Relaxed point defects in LaP7 (P21/c)

Each is one defect in a periodic cell, named by the atoms that it adds and removes. Nearby atoms may have rearranged, and its site needn't be the most stable one. Unless it was free, the lattice is the bulk crystal's, which may come from another functional.

One interstitial P atom (La8P57, charge +2, atomic moments summing to 0.5 μB), loosely relaxed in r2SCAN:
65
Lattice="-6.5839 0 7.9767 -7.5111 0 -7.9753 0 -11.7608 0" pbc="T T T"
P -6.7 -1.258 -6.652
La -8.094 -10.037 -6.273
P -7.031 -3.341 -6.111
P -6.491 -7.309 -6.025
P -8.014 -6.359 -4.727
P -5.522 -9.902 -4.342
P -5.811 -3.721 -4.276
P -4.857 -0.166 -4.03
P -9.65 -11.719 -3.926
P -8.72 -8.198 -3.798
P -9.071 -2.028 -3.505
P -6.645 -5.468 -3.269
P -10.12 -5.254 -2.687
P -2.954 -4.703 -2.482
La -11.399 -7.92 -2.268
La -4.362 -7.665 -2.239
P -9.764 -10.534 -2.102
P -2.787 -10.416 -2.094
P -7.415 -8.499 -1.998
P -3.321 -2.58 -1.998
P -8.184 -4.59 -1.89
P -11.489 -3.924 -1.682
P -10.327 -2.086 -1.708
La -6.381 -1.755 -1.717
P -7.714 -10.61 -1.431
P -11.254 -11.357 -0.682
P -4.221 -11.369 -0.734
P -8.791 -7.846 -0.387
P -1.7 -7.766 -0.392
P -2.003 -2.199 -0.25
P -8.154 -5.807 -0.057
P -0.979 -5.749 -0.087
P -8.973 -2.113 -0.039
P -12.937 -6.225 0.077
P -5.965 -6.045 0.051
P -5.009 -9.564 0.209
P -11.997 -9.558 0.312
P -5.272 -4.027 0.36
P -11.954 -4.351 0.566
P -2.791 -0.406 0.709
P -9.827 -0.289 0.845
P -6.28 -1.196 1.419
La -7.655 -9.986 1.742
P -3.651 -9.228 1.929
P -6.032 -7.25 1.88
P -6.629 -3.305 1.942
P -10.699 -9.191 2.08
P -11.261 -1.354 2.123
P -4.216 -1.369 2.07
La -2.656 -4.159 2.182
La -9.542 -4.154 2.414
P -3.974 -7.124 2.526
P -11.036 -7.077 2.641
P -7.464 -6.308 3.273
P -5.003 -9.918 3.538
P -5.327 -3.62 3.724
P -4.32 -0.164 3.879
P -9.273 -11.61 4.063
P -8.264 -8.091 4.21
P -8.564 -1.858 4.376
P -6.033 -5.464 4.689
P -6.953 -8.479 5.972
P -7.463 -4.525 6.087
La -6.017 -1.586 6.144
P -7.303 -10.572 6.513

La in place of one P atom (La9P55, charge +2), loosely relaxed in r2SCAN:
64
Lattice="-6.5839 0 7.9767 -7.5111 0 -7.9753 0 -11.7608 0" pbc="T T T"
P -6.886 -0.823 -6.799
La -8.1 -9.883 -6.311
La -7.049 -3.506 -6.24
P -6.449 -7.139 -6.019
P -7.981 -6.198 -4.647
P -5.561 -9.869 -4.374
P -4.936 -0.155 -4.078
P -9.673 -11.672 -3.983
P -5.584 -3.762 -3.853
P -8.744 -8.05 -3.796
P -8.987 -1.977 -3.71
P -6.601 -5.487 -3.084
P -2.961 -4.695 -2.493
La -11.423 -7.788 -2.332
La -4.386 -7.672 -2.216
P -9.784 -10.496 -2.143
P -2.834 -10.418 -2.139
P -10.362 -4.574 -2.081
P -7.445 -8.438 -1.992
P -10.397 -2.383 -2.043
P -3.344 -2.603 -1.93
P -8.123 -4.527 -1.697
La -6.411 -1.754 -1.714
P -7.731 -10.563 -1.48
P -4.226 -11.383 -0.74
P -11.308 -11.284 -0.743
P -8.864 -7.822 -0.408
P -1.698 -7.704 -0.382
P -9.1 -2.109 -0.254
P -1.992 -2.25 -0.154
P -0.915 -5.703 -0.106
P -11.491 -4.429 -0.118
P -12.843 -6.169 -0.002
P -8.193 -5.819 0.044
P -6.021 -6.068 0.091
P -5.022 -9.595 0.231
P -12.023 -9.45 0.198
P -5.413 -3.999 0.34
P -9.953 -0.378 0.744
P -2.797 -0.403 0.726
P -6.359 -1.162 1.425
La -7.716 -9.999 1.713
P -6.092 -7.246 1.917
P -10.755 -9.178 2.024
P -3.681 -9.219 1.96
P -6.696 -3.263 1.982
P -11.553 -1.276 2.009
P -4.289 -1.338 2.046
La -3.09 -4.191 2.171
La -9.628 -4.172 2.376
P -4.025 -7.118 2.527
P -11.003 -7.068 2.656
P -7.524 -6.288 3.302
P -5.043 -9.91 3.559
P -5.413 -3.597 3.789
P -4.345 -0.156 3.872
P -9.344 -11.639 4.025
P -8.312 -8.093 4.212
P -8.631 -1.877 4.408
P -6.072 -5.461 4.713
P -6.984 -8.447 5.958
P -7.459 -4.471 6.101
La -6.005 -1.572 6.166
P -7.352 -10.538 6.486

La in place of one P atom (La9P55, charge +4), loosely relaxed in r2SCAN:
64
Lattice="-6.5839 0 7.9767 -7.5111 0 -7.9753 0 -11.7608 0" pbc="T T T"
La -8.106 -9.912 -6.366
P -6.797 -1.126 -6.343
P -6.563 -7.203 -6.111
P -7.202 -3.261 -5.924
P -8.062 -6.347 -4.708
P -5.537 -9.87 -4.464
P -9.525 -0.242 -4.444
P -5.855 -3.687 -4.21
P -4.812 -0.1 -4.001
P -8.776 -8.192 -3.75
P -6.643 -5.49 -3.264
P -8.87 -1.694 -3.117
P -3.091 -4.7 -2.595
P -10.108 -4.63 -2.634
La -4.384 -7.681 -2.288
La -11.592 -7.345 -2.298
P -2.74 -10.431 -2.078
La -9.696 -10.438 -2.007
P -7.365 -8.45 -2.006
P -10.554 -2.57 -2.023
P -3.342 -2.585 -2.012
P -8.079 -4.555 -1.879
La -6.247 -1.778 -1.632
P -7.017 -10.491 -1.357
P -4.18 -11.368 -0.708
P -8.741 -7.88 -0.382
P -1.787 -7.787 -0.444
P -11.838 -11.494 -0.315
P -9.197 -2.073 -0.341
P -2.046 -2.288 -0.217
P -8.199 -5.793 -0.083
P -1.163 -5.749 -0.116
P -6.012 -6.048 0.032
P -11.874 -9.41 0.118
P -13.097 -5.935 0.093
P -4.961 -9.583 0.297
P -5.345 -4.027 0.38
P -12.437 -3.901 0.41
P -2.8 -0.464 0.733
P -10.005 -0.343 0.721
P -6.376 -1.187 1.454
La -7.571 -10.017 1.786
P -6.068 -7.26 1.851
P -10.689 -9.156 2.001
P -3.547 -9.171 2.034
P -6.713 -3.301 1.962
P -4.309 -1.352 2.067
La -2.773 -4.225 2.17
P -11.294 -1.381 2.24
La -9.748 -4.172 2.277
P -4.018 -7.074 2.543
P -11.083 -7.048 2.502
P -7.552 -6.336 3.206
P -4.765 -9.867 3.723
P -5.385 -3.661 3.723
P -4.22 -0.189 3.91
P -9.219 -11.605 4.075
P -8.305 -8.129 4.167
P -8.604 -1.899 4.342
P -6.188 -5.44 4.651
P -6.982 -8.445 5.944
P -7.631 -4.554 6.049
La -6.084 -1.814 6.151
P -7.241 -10.566 6.498

La in place of one P atom (La9P55, charge +6), loosely relaxed in r2SCAN:
64
Lattice="-6.5839 0 7.9767 -7.5111 0 -7.9753 0 -11.7608 0" pbc="T T T"
La -8.133 -9.923 -6.359
P -6.773 -1.105 -6.379
P -6.556 -7.216 -6.129
P -7.201 -3.257 -5.963
P -8.046 -6.378 -4.711
P -5.562 -9.882 -4.455
P -5.848 -3.687 -4.252
P -9.548 -0.09 -4.237
P -4.816 -0.107 -4.006
P -8.728 -8.203 -3.69
P -6.643 -5.468 -3.286
P -8.895 -1.66 -3.041
P -10.104 -4.658 -2.67
P -3.083 -4.705 -2.608
La -4.369 -7.584 -2.359
La -11.608 -7.364 -2.328
P -2.689 -10.463 -2.123
P -10.604 -2.618 -2.063
P -3.313 -2.602 -2.004
P -7.399 -8.302 -1.884
P -8.084 -4.523 -1.914
La -9.565 -10.396 -1.739
La -6.217 -1.859 -1.636
P -6.769 -10.26 -1.006
P -4.054 -11.53 -0.79
P -9.183 -1.934 -0.494
P -1.809 -7.8 -0.43
P -11.9 -11.525 -0.299
P -8.854 -7.755 -0.333
P -2.014 -2.331 -0.208
P -4.856 -9.616 -0.071
P -1.159 -5.766 -0.123
P -8.216 -5.697 -0.078
P -6.04 -6.023 0.009
P -11.886 -9.435 0.114
P -13.093 -5.95 0.073
P -5.33 -4.023 0.379
P -12.433 -3.908 0.382
P -2.711 -0.481 0.746
P -10.032 -0.335 0.727
P -6.321 -1.164 1.46
P -6.134 -7.267 1.808
La -7.656 -10.019 1.94
P -6.703 -3.279 1.949
P -3.789 -9.267 2.022
P -10.711 -9.178 2.016
La -2.773 -4.276 2.142
P -4.251 -1.367 2.08
P -11.288 -1.408 2.243
La -9.747 -4.172 2.292
P -11.072 -7.058 2.469
P -4.082 -7.141 2.472
P -7.584 -6.325 3.188
P -4.933 -9.934 3.73
P -5.372 -3.679 3.697
P -4.238 -0.221 3.94
P -9.22 -11.657 4.05
P -8.316 -8.1 4.196
P -8.601 -1.941 4.318
P -6.187 -5.454 4.617
P -6.993 -8.437 5.968
P -7.62 -4.587 6.033
La -6.091 -1.846 6.109
P -7.208 -10.571 6.489

La in place of one P atom (La9P55, charge +1, atomic moments summing to 0.5 μB), loosely relaxed in r2SCAN:
64
Lattice="-6.5839 0 7.9767 -7.5111 0 -7.9753 0 -11.7608 0" pbc="T T T"
P -6.891 -0.786 -6.778
La -8.117 -9.866 -6.294
La -7.184 -3.458 -6.081
P -6.464 -7.161 -6.026
P -7.922 -6.215 -4.636
P -5.546 -9.872 -4.379
P -4.919 -0.157 -4.084
P -9.686 -11.617 -3.977
P -8.741 -8.027 -3.762
P -5.501 -3.753 -3.844
P -8.969 -1.896 -3.712
P -6.475 -5.521 -3.116
P -10.079 -4.664 -2.544
P -2.99 -4.703 -2.53
La -11.417 -7.69 -2.273
La -4.373 -7.691 -2.222
P -9.795 -10.453 -2.131
P -2.814 -10.43 -2.125
P -10.367 -2.527 -2.104
P -7.437 -8.45 -1.979
P -3.357 -2.618 -1.927
P -8.022 -4.544 -1.842
La -6.405 -1.769 -1.714
P -7.742 -10.573 -1.464
P -11.298 -11.302 -0.753
P -4.219 -11.387 -0.729
P -8.841 -7.8 -0.403
P -1.73 -7.718 -0.373
P -9.117 -2.187 -0.282
P -1.006 -5.696 -0.071
P -1.999 -2.264 -0.148
P -8.185 -5.776 -0.042
P -11.761 -4.235 -0.022
P -6.019 -6.051 0.087
P -12.927 -6.043 0.075
P -5.014 -9.598 0.247
P -12.016 -9.461 0.196
P -5.382 -3.998 0.371
P -9.939 -0.427 0.715
P -2.8 -0.418 0.736
P -6.362 -1.165 1.442
La -7.702 -10.014 1.725
P -6.11 -7.241 1.91
P -10.745 -9.194 2.01
P -3.698 -9.215 1.997
P -6.711 -3.268 1.98
P -11.56 -1.276 2.002
P -4.293 -1.342 2.07
La -9.653 -4.16 2.315
La -3.069 -4.177 2.278
P -4.05 -7.112 2.546
P -10.998 -7.08 2.607
P -7.549 -6.292 3.295
P -5.059 -9.905 3.593
P -5.447 -3.617 3.796
P -4.353 -0.154 3.896
P -9.324 -11.65 4.04
P -8.307 -8.105 4.217
P -8.632 -1.897 4.416
P -6.106 -5.472 4.723
P -6.985 -8.445 5.979
P -7.505 -4.491 6.112
La -5.97 -1.654 6.201
P -7.331 -10.547 6.502

La in place of one P atom (La9P55, charge +5, atomic moments summing to 0.5 μB), loosely relaxed in r2SCAN:
64
Lattice="-6.5839 0 7.9767 -7.5111 0 -7.9753 0 -11.7608 0" pbc="T T T"
La -8.067 -9.963 -6.401
P -6.82 -1.191 -6.411
P -6.566 -7.226 -6.101
P -7.203 -3.304 -5.897
P -8.048 -6.381 -4.684
P -5.555 -9.904 -4.48
P -5.851 -3.714 -4.193
P -9.548 -0.077 -4.241
P -4.836 -0.144 -4.057
P -8.71 -8.232 -3.698
P -6.64 -5.507 -3.245
P -8.9 -1.642 -3.039
P -10.088 -4.645 -2.655
P -3.079 -4.723 -2.595
La -4.362 -7.595 -2.348
La -11.585 -7.343 -2.324
P -2.71 -10.462 -2.159
P -10.603 -2.604 -2.059
P -3.32 -2.615 -2.007
P -7.376 -8.289 -1.898
P -8.072 -4.515 -1.891
La -9.594 -10.367 -1.735
La -6.218 -1.852 -1.638
P -6.777 -10.25 -1.005
P -4.058 -11.527 -0.802
P -9.193 -1.892 -0.498
P -11.895 -11.437 -0.386
P -1.789 -7.82 -0.434
P -8.825 -7.738 -0.343
P -2.027 -2.344 -0.207
P -4.861 -9.622 -0.064
P -1.153 -5.785 -0.115
P -8.206 -5.686 -0.055
P -6.031 -6.012 0.021
P -11.887 -9.34 0.069
P -13.087 -5.967 0.094
P -5.32 -4.014 0.394
P -12.444 -3.931 0.428
P -2.71 -0.482 0.729
P -10.099 -0.308 0.71
P -6.323 -1.158 1.46
P -6.12 -7.268 1.814
La -7.672 -10.015 1.93
P -3.767 -9.271 2.02
P -10.719 -9.16 1.988
P -6.699 -3.27 1.962
P -4.248 -1.355 2.073
La -2.768 -4.281 2.154
P -11.336 -1.452 2.183
La -9.757 -4.159 2.317
P -11.087 -7.052 2.505
P -4.062 -7.145 2.463
P -7.57 -6.318 3.189
P -4.923 -9.925 3.723
P -5.369 -3.663 3.716
P -4.24 -0.219 3.938
P -9.247 -11.68 4.025
P -8.314 -8.09 4.192
P -8.588 -1.946 4.332
P -6.179 -5.445 4.624
P -6.981 -8.446 5.952
P -7.617 -4.593 6.047
La -6.092 -1.831 6.173
P -7.221 -10.581 6.433

La in place of one P atom (La9P55, charge +3, atomic moments summing to 0.5 μB), loosely relaxed in r2SCAN:
64
Lattice="-6.5839 0 7.9767 -7.5111 0 -7.9753 0 -11.7608 0" pbc="T T T"
La -8.069 -9.939 -6.386
P -6.822 -1.185 -6.388
P -6.567 -7.207 -6.083
P -7.201 -3.297 -5.886
P -8.067 -6.349 -4.684
P -5.533 -9.885 -4.482
P -9.526 -0.239 -4.442
P -5.858 -3.714 -4.179
P -4.828 -0.123 -4.03
P -8.764 -8.217 -3.764
P -6.647 -5.518 -3.229
P -8.881 -1.67 -3.088
P -3.087 -4.712 -2.584
P -10.097 -4.621 -2.624
La -4.374 -7.691 -2.279
La -11.593 -7.308 -2.311
P -2.748 -10.434 -2.109
La -9.737 -10.394 -2.019
P -7.35 -8.465 -2.019
P -10.558 -2.567 -2.008
P -3.349 -2.594 -2.016
P -8.07 -4.536 -1.858
La -6.224 -1.777 -1.632
P -7.059 -10.51 -1.347
P -4.184 -11.362 -0.72
P -1.766 -7.81 -0.451
P -11.847 -11.436 -0.365
P -8.729 -7.862 -0.407
P -9.209 -2.035 -0.33
P -2.057 -2.3 -0.219
P -8.194 -5.785 -0.07
P -1.152 -5.773 -0.113
P -6.009 -6.042 0.049
P -11.89 -9.341 0.075
P -13.085 -5.954 0.109
P -4.951 -9.589 0.31
P -5.332 -4.023 0.391
P -12.44 -3.922 0.442
P -2.797 -0.461 0.715
P -10.064 -0.317 0.725
P -6.37 -1.18 1.449
La -7.576 -10.005 1.763
P -6.056 -7.264 1.861
P -3.521 -9.171 2.024
P -10.701 -9.136 1.974
P -6.705 -3.293 1.972
P -4.301 -1.349 2.057
La -2.768 -4.226 2.17
P -11.333 -1.419 2.209
La -9.748 -4.155 2.305
P -3.998 -7.071 2.532
P -11.09 -7.037 2.539
P -7.538 -6.331 3.211
P -4.748 -9.857 3.715
P -5.38 -3.651 3.737
P -4.222 -0.188 3.903
P -9.236 -11.62 4.051
P -8.3 -8.121 4.164
P -8.595 -1.902 4.349
P -6.176 -5.435 4.66
P -6.968 -8.455 5.928
P -7.627 -4.562 6.059
La -6.093 -1.805 6.208
P -7.247 -10.577 6.454

P in place of one La atom (La7P57, charge +2), loosely relaxed in r2SCAN:
64
Lattice="-6.5839 0 7.9767 -7.5111 0 -7.9753 0 -11.7608 0" pbc="T T T"
P -6.902 -1.32 -6.523
P -6.949 -9.421 -6.154
P -6.435 -7.21 -6.027
P -7.164 -3.431 -5.995
P -8.061 -6.432 -4.672
P -5.418 -9.789 -4.518
P -5.866 -3.753 -4.206
P -4.958 -0.159 -4.122
P -9.765 -11.631 -3.896
P -8.66 -8.332 -3.857
P -9.102 -1.899 -3.582
P -6.657 -5.526 -3.239
P -10.15 -4.717 -2.559
P -3.036 -4.67 -2.511
La -11.32 -7.682 -2.397
La -4.612 -7.618 -2.207
P -2.814 -10.427 -2.117
P -9.908 -10.487 -2.047
P -7.498 -8.553 -1.963
P -10.477 -2.596 -2.007
P -3.431 -2.562 -1.98
P -8.112 -4.58 -1.87
La -6.496 -1.804 -1.722
P -7.828 -10.655 -1.401
P -1.832 -7.596 -1.132
P -4.25 -11.352 -0.708
P -11.342 -11.359 -0.618
P -8.885 -7.817 -0.413
P -1.049 -5.781 -0.191
P -9.153 -2.243 -0.241
P -2.11 -2.182 -0.236
P -8.231 -5.783 -0.052
P -12.983 -6.173 -0.002
P -4.985 -9.501 0.212
P -6.075 -6.053 0.162
P -11.788 -9.389 0.299
P -12.365 -4.131 0.408
P -5.345 -4.04 0.426
P -9.929 -0.482 0.781
P -2.816 -0.356 0.758
P -6.356 -1.199 1.413
La -7.577 -10.115 1.658
P -3.629 -9.162 1.951
P -10.441 -9.058 2.042
P -6.162 -7.26 1.996
P -6.686 -3.281 2.016
P -11.423 -1.416 2.098
P -4.289 -1.324 2.066
La -9.739 -4.059 2.291
La -2.746 -4.087 2.252
P -4.066 -7.072 2.508
P -10.961 -6.996 2.608
P -7.489 -6.126 3.368
P -5.039 -9.877 3.527
P -5.339 -3.535 3.786
P -4.419 -0.154 3.914
P -9.345 -11.597 4.034
P -8.694 -1.871 4.364
P -8.232 -7.845 4.54
P -6.026 -5.345 4.755
P -6.729 -8.716 5.958
P -7.545 -4.427 6.095
La -6.03 -1.748 6.276
P -7.315 -10.726 6.368

P in place of one La atom (La7P57, charge -2), loosely relaxed in r2SCAN:
64
Lattice="-6.5839 0 7.9767 -7.5111 0 -7.9753 0 -11.7608 0" pbc="T T T"
P -7.153 -9.258 -6.748
P -6.896 -1.256 -6.445
P -6.482 -7.292 -6.134
P -7.13 -3.38 -5.998
P -8.045 -6.445 -4.726
P -5.379 -9.817 -4.31
P -5.837 -3.738 -4.209
P -4.849 -0.142 -4.045
P -9.78 -11.616 -3.9
P -8.77 -8.188 -3.748
P -9.104 -1.88 -3.577
P -6.608 -5.551 -3.302
P -10.123 -4.721 -2.565
P -3.033 -4.69 -2.562
La -11.437 -7.659 -2.319
La -4.351 -7.686 -2.279
P -9.918 -10.462 -2.06
P -2.766 -10.417 -2.122
P -7.465 -8.521 -1.979
P -10.467 -2.603 -2.001
P -3.385 -2.58 -2.012
P -8.06 -4.585 -1.937
La -6.461 -1.77 -1.738
P -7.843 -10.622 -1.399
P -4.228 -11.354 -0.734
P -11.386 -11.323 -0.64
P -1.881 -7.742 -0.46
P -8.82 -7.79 -0.382
P -9.153 -2.205 -0.24
P -2.103 -2.218 -0.229
P -8.151 -5.761 -0.091
P -1.148 -5.782 -0.108
P -13.046 -6.091 0.023
P -5.979 -6.016 0.072
P -5.007 -9.55 0.23
P -11.815 -9.33 0.257
P -12.347 -4.079 0.399
P -5.316 -3.985 0.401
P -2.809 -0.381 0.738
P -9.948 -0.438 0.772
P -6.372 -1.187 1.432
La -7.637 -9.988 1.758
P -6.067 -7.219 1.89
P -3.645 -9.225 1.981
P -6.685 -3.288 1.997
P -11.397 -1.378 2.132
P -4.294 -1.323 2.061
P -10.514 -9.142 2.21
La -2.711 -4.117 2.246
La -9.729 -4.109 2.276
P -4.003 -7.099 2.504
P -10.997 -7.066 2.604
P -7.549 -6.304 3.271
P -5.08 -9.869 3.57
P -5.358 -3.643 3.768
P -4.435 -0.154 3.913
P -9.273 -11.629 4.058
P -8.258 -8.117 4.237
P -8.581 -1.89 4.391
P -6.125 -5.455 4.697
P -6.963 -8.482 6.059
P -7.569 -4.517 6.081
La -6.034 -1.761 6.303
P -7.274 -10.604 6.43

P in place of one La atom (La7P57, charge -1, atomic moments summing to 0.5 μB), loosely relaxed in r2SCAN:
64
Lattice="-6.5839 0 7.9767 -7.5111 0 -7.9753 0 -11.7608 0" pbc="T T T"
P -7.164 -9.266 -6.587
P -6.88 -1.258 -6.471
P -6.479 -7.223 -6.096
P -7.129 -3.376 -5.992
P -8.054 -6.413 -4.688
P -5.43 -9.819 -4.374
P -5.832 -3.731 -4.205
P -4.874 -0.137 -4.059
P -9.777 -11.612 -3.899
P -8.753 -8.202 -3.768
P -9.097 -1.874 -3.578
P -6.605 -5.534 -3.276
P -10.124 -4.709 -2.559
P -3.045 -4.701 -2.559
La -11.421 -7.649 -2.351
La -4.365 -7.682 -2.227
P -9.919 -10.457 -2.057
P -2.767 -10.436 -2.101
P -7.468 -8.517 -1.976
P -10.464 -2.589 -2.004
P -3.395 -2.587 -2.006
P -8.067 -4.571 -1.917
La -6.461 -1.767 -1.729
P -7.841 -10.617 -1.401
P -4.226 -11.366 -0.719
P -11.379 -11.339 -0.64
P -8.833 -7.787 -0.391
P -1.767 -7.802 -0.43
P -9.148 -2.197 -0.242
P -2.101 -2.224 -0.231
P -8.159 -5.761 -0.085
P -1.116 -5.79 -0.111
P -13.026 -6.069 0.018
P -5.987 -6.017 0.073
P -5.005 -9.552 0.227
P -11.854 -9.35 0.25
P -12.332 -4.064 0.409
P -5.314 -3.99 0.401
P -9.941 -0.435 0.776
P -2.81 -0.396 0.752
P -6.368 -1.192 1.439
La -7.628 -10.003 1.743
P -6.07 -7.226 1.887
P -3.649 -9.228 1.979
P -6.684 -3.293 1.996
P -10.559 -9.136 2.124
P -11.392 -1.383 2.129
P -4.296 -1.336 2.076
La -2.706 -4.118 2.246
La -9.724 -4.092 2.277
P -4.004 -7.099 2.494
P -11.007 -7.05 2.594
P -7.547 -6.294 3.257
P -5.075 -9.873 3.565
P -5.362 -3.647 3.77
P -4.431 -0.154 3.918
P -9.284 -11.626 4.061
P -8.282 -8.098 4.218
P -8.604 -1.89 4.383
P -6.127 -5.46 4.691
P -6.952 -8.502 5.983
P -7.577 -4.534 6.078
La -6.035 -1.774 6.283
P -7.261 -10.616 6.397
